Relaxed crystal structures

Tm6MnGe2S14 (P3), relaxed in r2SCAN:
{"group": "P3", "cell": {"a": 9.577, "c": 5.942}, "sites": [["Tm", "3d", 0.1475, 0.3587, 0], ["Tm", "3d", 0.363, 0.2159, 0.5091], ["Mn", "1a", 0, 0, 0.3216], ["Ge", "1b", "1/3", "2/3", 0.4256], ["Ge", "1c", "2/3", "1/3", 0.9351], ["S", "1b", "1/3", "2/3", 0.7979], ["S", "1c", "2/3", "1/3", 0.3063], ["S", "3d", 0.1065, 0.252, 0.5745], ["S", "3d", 0.0933, 0.5686, 0.264], ["S", "3d", 0.2517, 0.1436, 0.0897], ["S", "3d", 0.523, 0.0934, 0.7728]]}

Y6MnSi2S14 (P3), relaxed in r2SCAN:
{"group": "P3", "cell": {"a": 9.861, "c": 5.668}, "sites": [["Y", "3d", 0.1293, 0.3573, 0], ["Y", "3d", 0.3585, 0.2292, 0.5054], ["Mn", "1a", 0, 0, 0.2798], ["Si", "1b", "1/3", "2/3", 0.4119], ["Si", "1c", "2/3", "1/3", 0.9195], ["S", "1b", "1/3", "2/3", 0.7815], ["S", "1c", "2/3", "1/3", 0.2885], ["S", "3d", 0.0906, 0.2503, 0.5262], ["S", "3d", 0.1068, 0.5842, 0.2642], ["S", "3d", 0.2499, 0.1573, 0.0422], ["S", "3d", 0.5222, 0.107, 0.7704]]}

Y6FeSi2S14 (P3), relaxed in r2SCAN:
{"group": "P3", "cell": {"a": 9.821, "c": 5.692}, "sites": [["Y", "3d", 0.1308, 0.358, 0], ["Y", "3d", 0.356, 0.2255, 0.4981], ["Fe", "1a", 0, 0, 0.7857], ["Si", "1b", "1/3", "2/3", 0.416], ["Si", "1c", "2/3", "1/3", 0.9095], ["S", "1b", "1/3", "2/3", 0.784], ["S", "1c", "2/3", "1/3", 0.2778], ["S", "3d", 0.0926, 0.2463, 0.5446], ["S", "3d", 0.106, 0.5835, 0.2678], ["S", "3d", 0.2478, 0.157, 0.024], ["S", "3d", 0.5233, 0.1059, 0.7617]]}

Y6NiSi2S14 (P3), relaxed in r2SCAN:
{"group": "P3", "cell": {"a": 9.8, "c": 5.69}, "sites": [["Y", "3d", 0.1305, 0.3573, 0], ["Y", "3d", 0.3556, 0.2248, 0.5004], ["Ni", "1a", 0, 0, 0.7889], ["Si", "1b", "1/3", "2/3", 0.4177], ["Si", "1c", "2/3", "1/3", 0.9108], ["S", "1b", "1/3", "2/3", 0.7857], ["S", "1c", "2/3", "1/3", 0.2792], ["S", "3d", 0.0917, 0.2425, 0.55], ["S", "3d", 0.1055, 0.5832, 0.27], ["S", "3d", 0.2457, 0.156, 0.0222], ["S", "3d", 0.5234, 0.1054, 0.7633]]}

Tm6MnSn2S14 (P3), relaxed in r2SCAN:
{"group": "P3", "cell": {"a": 9.542, "c": 6.206}, "sites": [["Tm", "3d", 0.1571, 0.3582, 0], ["Tm", "3d", 0.3636, 0.2067, 0.5125], ["Mn", "1a", 0, 0, 0.3327], ["Sn", "1b", "1/3", "2/3", 0.4409], ["Sn", "1c", "2/3", "1/3", 0.9522], ["S", "1b", "1/3", "2/3", 0.8244], ["S", "1c", "2/3", "1/3", 0.3341], ["S", "3d", 0.1139, 0.2519, 0.5907], ["S", "3d", 0.0801, 0.557, 0.2555], ["S", "3d", 0.2518, 0.1361, 0.1097], ["S", "3d", 0.5208, 0.0798, 0.7663]]}

Pb2Tm6MnS14 (P3), relaxed in r2SCAN:
{"group": "P3", "cell": {"a": 9.562, "c": 6.301}, "sites": [["Tm", "3d", 0.1576, 0.3571, 0], ["Tm", "3d", 0.3629, 0.2053, 0.514], ["Mn", "1a", 0, 0, 0.3357], ["Pb", "1b", "1/3", "2/3", 0.4491], ["Pb", "1c", "2/3", "1/3", 0.9618], ["S", "1b", "1/3", "2/3", 0.8407], ["S", "1c", "2/3", "1/3", 0.3519], ["S", "3d", 0.1145, 0.2511, 0.5948], ["S", "3d", 0.0747, 0.5546, 0.2472], ["S", "3d", 0.2511, 0.1345, 0.116], ["S", "3d", 0.5172, 0.074, 0.7594]]}

La6MnSn2S14 (P3), relaxed in r2SCAN:
{"group": "P3", "cell": {"a": 10.359, "c": 6.055}, "sites": [["La", "3d", 0.1339, 0.3558, 0], ["La", "3d", 0.3575, 0.2248, 0.5039], ["Mn", "1a", 0, 0, 0.2805], ["Sn", "1b", "1/3", "2/3", 0.4222], ["Sn", "1c", "2/3", "1/3", 0.9295], ["S", "1b", "1/3", "2/3", 0.8109], ["S", "1c", "2/3", "1/3", 0.3174], ["S", "3d", 0.0923, 0.2452, 0.5171], ["S", "3d", 0.092, 0.5753, 0.2575], ["S", "3d", 0.2444, 0.1499, 0.0473], ["S", "3d", 0.5146, 0.0923, 0.7637]]}
